Relaxed surfaces of FePt (P4/mmm)

Miller indices refer to the conventional cell with roughly a = 2.7 Å, c = 3.7 Å. A slab's termination, or an adsorbate's site, needn't be the most stable one. Unless it was free, the lattice is the bulk crystal's, which may come from another functional.

A (101) slab with O added as an adsorbate (Fe8OPt8, net moment 28.5 μB), relaxed in RPBE with the first 8 atoms held:
17
Lattice="2.7537 4.6867 0 -2.7537 4.6867 0 0 0 20.9048" pbc="T T F"
Fe 0 3.168 5.861
Pt -1.377 5.559 5.91
Pt 1.377 5.559 5.91
Fe 0 7.854 5.861
Fe 0 1.399 8.13
Pt -1.377 3.743 8.058
Pt 1.377 3.743 8.058
Fe 0 6.086 8.13
Fe -0.022 4.572 10.231
Fe 0.022 9.259 10.231
Pt -1.377 6.914 10.401
Pt 1.377 6.912 10.367
Pt 1.377 4.959 12.391
Pt -1.377 5.153 12.499
Fe 0 2.681 12.647
Fe 0 7.368 12.647
O -1.377 3.408 13.726
